Relaxed structures from a DFT study of Si vacancy in Rh2Si (Pnma)

They can include metastable forms and reference structures, such as a clean host or a free molecule. Learned potentials proposed many of the starting structures, and made any amorphous part.

A periodic cell (Rh64Si31), relaxed in r2SCAN:
95
Lattice="-10.9202 0 0 -5.4601 -7.8453 -7.3621 5.4601 -7.8453 7.3621" pbc="T T T"
Rh -13.509 -8.816 -5.929
Rh -8.051 -8.843 -5.917
Rh -10.779 -8.813 -5.128
Rh -5.321 -8.839 -5.12
Si -6.706 -10.788 -4.474
Si -12.155 -6.843 -4.464
Si -12.11 -10.788 -4.444
Si -6.661 -6.872 -4.449
Rh -9.086 -10.788 -4.181
Rh -3.571 -10.788 -4.205
Rh -9.031 -6.861 -4.191
Rh -3.609 -6.871 -4.203
Rh -12.768 -8.817 -3.162
Rh -7.334 -8.837 -3.153
Rh -12.855 -4.894 -3.174
Rh -7.24 -4.872 -3.17
Si -4.359 -4.891 -2.959
Si -9.714 -8.819 -2.907
Si -4.224 -8.837 -2.898
Si -9.625 -4.887 -2.904
Rh -11.058 -6.835 -2.26
Rh -11.039 -2.943 -2.327
Rh -11.062 -10.788 -2.197
Rh -5.593 -10.788 -2.241
Rh -5.585 -6.9 -2.225
Rh -5.604 -2.943 -2.188
Rh -2.865 -10.788 -1.454
Rh -8.318 -6.839 -1.454
Rh -8.308 -2.943 -1.465
Rh -8.33 -10.788 -1.399
Rh -2.867 -6.875 -1.447
Rh -2.872 -2.943 -1.447
Si -1.521 -12.756 -0.764
Si -6.955 -12.737 -0.774
Si -6.955 -8.839 -0.774
Si -1.521 -8.82 -0.764
Si -6.962 -4.912 -0.768
Si -1.514 -4.888 -0.807
Si -6.962 -0.974 -0.768
Si -1.514 -0.997 -0.807
Rh -10.064 -12.766 -0.526
Rh -4.569 -12.733 -0.497
Rh -10.064 -8.81 -0.526
Rh -4.569 -8.843 -0.497
Rh -10.051 -4.891 -0.532
Rh -4.583 -4.918 -0.523
Rh -10.051 -0.995 -0.532
Rh -4.583 -0.967 -0.523
Rh -6.315 -14.691 0.52
Rh -0.883 -14.739 0.505
Rh -6.272 -10.788 0.531
Rh -6.315 -6.885 0.52
Rh -0.883 -6.837 0.505
Rh -6.315 -2.943 0.515
Rh -0.864 -2.943 0.499
Rh -0.941 -10.788 0.554
Si -9.43 -14.708 0.781
Si -3.938 -14.704 0.786
Si -9.508 -10.788 0.801
Si -3.871 -10.788 0.822
Si -9.43 -6.869 0.781
Si -3.938 -6.872 0.786
Si -9.409 -2.943 0.778
Si -3.944 -2.943 0.778
Rh -8.049 -12.725 1.433
Rh -8.049 -8.851 1.433
Rh -8.049 -4.914 1.433
Rh -2.591 -4.887 1.445
Rh -2.574 -12.776 1.478
Rh -2.574 -8.8 1.478
Rh 0.125 -12.782 2.176
Rh 0.125 -8.793 2.176
Rh -5.319 -4.918 2.234
Rh 0.139 -4.892 2.242
Rh -5.31 -12.735 2.283
Rh -5.31 -8.841 2.283
Si -6.76 -10.788 2.875
Si -6.694 -6.887 2.898
Si -1.202 -6.859 2.913
Rh -3.455 -10.788 3.178
Rh 1.777 -10.788 3.159
Rh -3.572 -6.869 3.171
Rh 1.852 -6.86 3.159
Rh -1.78 -8.859 4.193
Rh -7.394 -8.837 4.188
Rh -7.308 -4.914 4.2
Rh -1.874 -4.894 4.209
Si 1.101 -8.84 4.403
Si -4.166 -8.843 4.458
Si -4.254 -4.911 4.456
Si 1.236 -4.894 4.464
Rh -5.598 -6.896 5.102
Rh -0.125 -6.831 5.137
Rh -2.858 -6.891 5.908
Rh 2.593 -6.856 5.915

A periodic cell (Rh64Si31), relaxed in r2SCAN:
95
Lattice="-10.9202 0 0 -5.4601 -7.8453 -7.3621 5.4601 -7.8453 7.3621" pbc="T T T"
Rh -13.515 -8.82 -5.942
Rh -8.062 -8.83 -5.925
Rh -10.78 -8.815 -5.124
Rh -5.333 -8.835 -5.123
Si -6.683 -10.8 -4.452
Si -12.156 -6.855 -4.48
Si -12.133 -10.785 -4.447
Si -6.675 -6.877 -4.446
Rh -9.052 -10.79 -4.195
Rh -3.593 -10.789 -4.213
Rh -9.034 -6.851 -4.197
Rh -3.603 -6.88 -4.22
Rh -12.788 -8.82 -3.184
Rh -7.32 -8.834 -3.152
Rh -12.833 -4.892 -3.176
Rh -7.311 -4.887 -3.11
Si -9.692 -8.813 -2.913
Si -4.239 -8.833 -2.897
Si -9.706 -4.914 -2.891
Si -4.302 -4.908 -2.929
Rh -11.072 -6.853 -2.263
Rh -11.071 -2.935 -2.265
Rh -11.048 -10.78 -2.24
Rh -5.592 -10.798 -2.239
Rh -5.59 -6.873 -2.229
Rh -5.59 -2.968 -2.097
Rh -2.876 -10.784 -1.469
Rh -2.874 -6.873 -1.455
Rh -8.296 -2.853 -1.471
Rh -8.315 -10.797 -1.425
Rh -8.316 -6.85 -1.434
Rh -2.884 -2.944 -1.442
Si -6.956 -12.753 -0.777
Si -1.51 -12.75 -0.786
Si -6.958 -8.834 -0.771
Si -1.503 -8.812 -0.808
Si -1.529 -4.887 -0.797
Si -6.955 -0.981 -0.816
Si -1.529 -0.99 -0.795
Si -6.953 -4.908 -0.749
Rh -10.053 -12.769 -0.543
Rh -4.575 -12.734 -0.507
Rh -10.041 -8.81 -0.54
Rh -4.577 -8.838 -0.493
Rh -10.068 -4.88 -0.525
Rh -4.559 -4.939 -0.487
Rh -10.078 -0.985 -0.514
Rh -4.595 -0.965 -0.524
Rh -6.322 -14.698 0.5
Rh -0.894 -14.715 0.509
Rh -6.293 -10.79 0.529
Rh -0.872 -10.769 0.456
Rh -6.31 -6.878 0.53
Rh -0.882 -6.84 0.483
Rh -6.321 -2.938 0.53
Rh -0.88 -2.945 0.517
Si -9.42 -14.711 0.753
Si -3.931 -14.685 0.786
Si -9.427 -10.79 0.77
Si -3.901 -10.788 0.797
Si -3.928 -6.89 0.797
Si -9.409 -6.84 0.761
Si -9.414 -2.939 0.766
Si -3.942 -2.947 0.784
Rh -8.058 -12.737 1.428
Rh -8.032 -8.838 1.441
Rh -8.05 -4.899 1.433
Rh -2.572 -12.711 1.456
Rh -2.517 -8.841 1.462
Rh -2.586 -4.913 1.468
Rh 0.127 -12.809 2.212
Rh 0.186 -8.671 2.163
Rh -5.327 -4.899 2.249
Rh 0.125 -4.908 2.245
Rh -5.337 -12.757 2.254
Rh -5.307 -8.838 2.269
Si -6.737 -10.783 2.89
Si -6.668 -6.88 2.909
Si -1.254 -6.917 2.919
Rh -1.158 -10.616 2.97
Rh -3.617 -10.787 3.229
Rh 1.76 -10.774 3.172
Rh -3.581 -6.912 3.181
Rh 1.893 -6.83 3.156
Rh -7.371 -8.836 4.193
Rh -7.315 -4.899 4.199
Rh -1.872 -4.93 4.219
Si 1.16 -8.833 4.422
Si -4.243 -4.917 4.447
Si -4.113 -8.836 4.501
Si 1.221 -4.909 4.463
Rh -5.593 -6.887 5.104
Rh -0.148 -6.908 5.073
Rh -2.831 -6.972 5.877
Rh 2.589 -6.857 5.908

A periodic cell (Rh64Si31), relaxed in r2SCAN:
95
Lattice="-10.9202 0 0 -5.4601 -7.8453 -7.3621 5.4601 -7.8453 7.3621" pbc="T T T"
Rh -13.524 -8.826 -5.954
Rh -8.044 -8.826 -5.854
Rh -10.744 -8.826 -5.088
Rh -5.347 -8.826 -5.137
Si -12.151 -10.814 -4.446
Si -6.637 -10.836 -4.428
Si -12.151 -6.837 -4.446
Si -6.637 -6.816 -4.428
Rh -8.987 -10.844 -4.192
Rh -3.623 -10.782 -4.222
Rh -3.623 -6.87 -4.222
Rh -8.986 -6.808 -4.192
Rh -12.8 -8.826 -3.228
Rh -12.87 -4.922 -3.16
Rh -7.193 -4.75 -3.161
Rh -7.294 -8.826 -3.136
Si -9.655 -8.826 -2.939
Si -4.252 -8.826 -2.919
Si -4.345 -4.898 -2.924
Si -9.562 -4.829 -2.898
Rh -11.029 -10.788 -2.293
Rh -11.029 -6.864 -2.293
Rh -11.093 -3.016 -2.29
Rh -5.59 -10.809 -2.23
Rh -5.59 -6.844 -2.23
Rh -5.558 -2.893 -2.069
Rh -8.29 -10.877 -1.48
Rh -2.892 -10.732 -1.457
Rh -2.891 -6.92 -1.457
Rh -8.29 -6.776 -1.48
Rh -2.87 -2.968 -1.461
Rh -8.253 -2.807 -1.401
Si -1.382 -8.826 -0.915
Si -6.938 -12.788 -0.76
Si -1.54 -12.718 -0.782
Si -6.938 -4.864 -0.76
Si -1.539 -4.934 -0.782
Si -1.615 -0.981 -0.766
Si -7.068 -8.826 -0.744
Rh -9.927 -8.826 -0.565
Rh -4.678 -8.826 -0.559
Si -6.832 -0.981 -0.624
Rh -10.048 -12.781 -0.546
Rh -4.54 -12.697 -0.476
Rh -4.54 -4.955 -0.476
Rh -10.048 -4.871 -0.546
Rh -10.16 -0.981 -0.527
Rh -4.468 -0.981 -0.472
Rh -0.833 -10.766 0.375
Rh -0.833 -6.886 0.375
Rh -0.94 -14.686 0.518
Rh -6.338 -10.79 0.512
Rh -6.338 -6.862 0.512
Rh -0.939 -2.966 0.518
Rh -6.231 -14.678 0.593
Rh -6.231 -2.974 0.593
Si -9.476 -14.724 0.775
Si -3.849 -14.648 0.799
Si -9.417 -10.789 0.775
Si -3.954 -10.765 0.842
Si -9.416 -6.863 0.775
Si -3.954 -6.887 0.842
Si -3.849 -3.004 0.799
Si -9.476 -2.928 0.775
Rh -2.587 -8.826 1.243
Rh -8.049 -12.747 1.439
Rh -8.049 -4.905 1.439
Rh -2.561 -12.652 1.494
Rh -8.052 -8.826 1.463
Rh -2.561 -5 1.494
Rh 0.146 -12.754 2.165
Rh -5.326 -8.826 2.188
Rh 0.146 -4.898 2.165
Rh -5.292 -12.667 2.332
Rh -5.292 -4.985 2.332
Rh -0.821 -10.185 2.838
Rh -0.823 -7.466 2.838
Si -6.771 -10.791 2.874
Si -6.771 -6.861 2.874
Rh 1.775 -10.792 3.189
Rh 1.774 -6.86 3.189
Rh -3.485 -10.62 3.257
Rh -3.485 -7.032 3.257
Rh -7.375 -8.826 4.174
Si 0.937 -8.826 4.208
Rh -1.733 -5.056 4.201
Rh -7.41 -4.885 4.202
Si -2.111 -8.826 4.254
Si -4.642 -8.826 4.444
Si 1.114 -4.909 4.438
Si -4.102 -4.977 4.464
Rh -5.634 -6.79 5.072
Rh -0.098 -6.913 5.293
Rh 2.59 -6.839 5.901
Rh -2.793 -7 5.96
